Relaxed structures: β-Al1.25In0.25Ga0.5O3/β-Al1.25Ga0.75O3 on β-Al0.75In0.25GaO3(010)

Each layer is strained to the substrate's lattice, and an alloy is one ordered cell. In a superlattice, the layers' middles were held while the interfaces relaxed.

Bulk beta-Al1.25In0.25Ga0.5O3, strained in its (010) plane (Al1.25In0.25Ga0.5O3), relaxed in r2SCAN:
{"group": "Pm", "cell": {"a": 5.79, "b": 2.987, "c": 12.268, "beta": 103.41}, "sites": [["Al", "1a", 0.1977, 0, 0.9066], ["Al", "1a", 0.3306, 0, 0.6692], ["Al", "1a", 0.7833, 0, 0.0805], ["Al", "1b", 0.294, 0.5, 0.1433], ["Al", "1b", 0.6829, 0.5, 0.846], ["Ga", "1b", 0.2186, 0.5, 0.42], ["Ga", "1b", 0.8123, 0.5, 0.6074], ["In", "1a", 0.6792, 0, 0.3388], ["O", "1a", 0.0935, 0, 0.143], ["O", "1a", 0.2767, 0, 0.5101], ["O", "1a", 0.4344, 0, 0.8306], ["O", "1a", 0.5447, 0, 0.1545], ["O", "1a", 0.7581, 0, 0.5185], ["O", "1a", 0.8873, 0, 0.8418], ["O", "1b", 0.1312, 0.5, 0.6719], ["O", "1b", 0.2448, 0.5, 0.9859], ["O", "1b", 0.4036, 0.5, 0.3136], ["O", "1b", 0.5693, 0.5, 0.6853], ["O", "1b", 0.7361, 0.5, 0.0009], ["O", "1b", 0.9217, 0.5, 0.3323]]}

A superlattice of the two layers (36 Al, 17 Ga, 3 In and 84 O atoms), relaxed in r2SCAN:
140
Lattice="5.79 0 0 -2.8458 11.9334 0 0 0 20.643" pbc="T T T"
Al 2.961 4.021 0.044
O 0.102 6.041 -0.001
O 4.279 0.059 1.446
Al 1.382 1.837 1.426
Ga 0.003 4.893 1.439
Ga 2.932 7.051 1.438
O -1.22 7.927 1.446
O 1.345 8.099 1.431
Al 1.541 10.087 1.43
O -1.337 11.884 1.37
O 1.59 3.835 1.451
O 4.154 4.031 1.479
Al 4.355 1.069 2.902
O 0.181 1.855 2.891
O 2.798 2.051 2.899
Al 2.967 4.033 2.92
O 2.853 5.941 2.901
O 0.084 5.991 2.907
Al -0.019 7.888 2.907
O 0.184 9.858 2.91
O 2.715 10.037 2.902
Ga -1.422 10.857 2.887
O 1.516 0.011 4.366
O 4.292 0.067 4.366
Al 1.383 1.882 4.366
O 1.6 3.84 4.366
O 4.161 4.017 4.366
Ga 0.009 4.874 4.366
Ga 2.94 7.05 4.366
O -1.212 7.918 4.366
O 1.343 8.075 4.366
Al 1.535 10.078 4.366
Al 4.356 1.08 5.822
O 0.172 1.884 5.822
O 2.801 2.063 5.822
Al 2.974 4.035 5.822
O 2.864 5.934 5.822
O 0.086 5.986 5.822
Al -0.012 7.875 5.822
O 0.187 9.858 5.822
O 2.717 10.027 5.822
Ga -1.423 10.847 5.822
O 4.163 4.026 7.245
O 4.29 0.059 7.272
Al 1.382 1.855 7.288
O 1.597 3.839 7.27
Ga 0.008 4.888 7.285
Ga 2.938 7.05 7.282
O -1.217 7.925 7.276
O 1.345 8.082 7.277
Al 1.535 10.08 7.279
O -1.329 11.924 7.294
Al 4.344 1.05 8.741
O 0.175 1.804 8.744
O 2.796 2.029 8.732
Al 2.967 4.019 8.672
O 0.109 6.038 8.718
Al -0.009 7.915 8.727
O 0.187 9.864 8.728
O 2.71 10.016 8.748
O 2.865 5.958 8.767
Ga -1.43 10.834 8.763
O 4.273 3.993 9.991
O 1.53 3.791 10.069
O 4.272 0.035 10.197
Al 1.336 1.791 10.219
Ga 0.042 4.936 10.172
Ga 2.953 7.146 10.183
O -1.187 7.967 10.199
O 1.341 8.126 10.216
Al 1.536 10.084 10.223
O -1.364 11.852 10.282
In 2.994 4.055 11.629
Al 4.32 0.984 11.691
O 0.133 1.779 11.692
O 2.727 1.874 11.694
O 0.115 6.03 11.665
O 2.895 6.167 11.72
Al -0.001 7.946 11.675
O 0.146 9.901 11.673
O 2.744 10.053 11.696
Al -1.432 10.825 11.712
O 4.262 0.014 13.172
Al 1.303 1.736 13.184
O 1.461 3.746 13.159
O 4.387 3.956 13.156
Ga 0.075 4.995 13.183
Ga 2.973 7.252 13.183
O -1.15 8.012 13.174
O 1.341 8.173 13.177
Al 1.545 10.092 13.179
O -1.387 11.781 13.189
Al 4.306 0.961 14.669
O 0.134 1.707 14.669
O 2.714 1.843 14.669
In 2.968 4.043 14.669
O 0.15 6.087 14.669
O 2.914 6.188 14.669
Al 0.01 7.986 14.669
O 0.151 9.912 14.669
O 2.742 10.045 14.669
Al -1.435 10.819 14.669
O 4.259 0.011 16.162
Al 1.295 1.71 16.162
O 1.444 3.743 16.162
O 4.391 3.965 16.162
Ga 0.07 5.011 16.162
Ga 2.975 7.248 16.162
O -1.152 8.018 16.162
O 1.346 8.177 16.162
Al 1.546 10.095 16.162
O -1.388 11.765 16.162
O 2.893 6.164 17.627
Al 4.317 0.969 17.654
O 0.136 1.752 17.661
O 2.721 1.86 17.655
In 2.988 4.044 17.705
O 0.113 6.036 17.687
Al -0.004 7.956 17.673
O 0.144 9.901 17.675
O 2.738 10.061 17.655
Al -1.434 10.825 17.655
Al 1.336 1.771 19.141
O 1.343 8.14 19.149
Al 1.543 10.09 19.142
O -1.369 11.809 19.126
O 4.263 0.037 19.156
Ga 0.038 4.938 19.185
Ga 2.948 7.141 19.17
O -1.191 7.967 19.152
O 1.526 3.788 19.276
O 4.262 3.998 19.354
Al 4.341 1.047 20.616
O 0.172 1.8 20.611
O 2.791 2.026 20.624
O 2.859 5.961 20.592
Al -0.017 7.927 20.632
O 0.141 9.891 20.631
O 2.747 10.066 20.611
Al -1.429 10.839 20.596
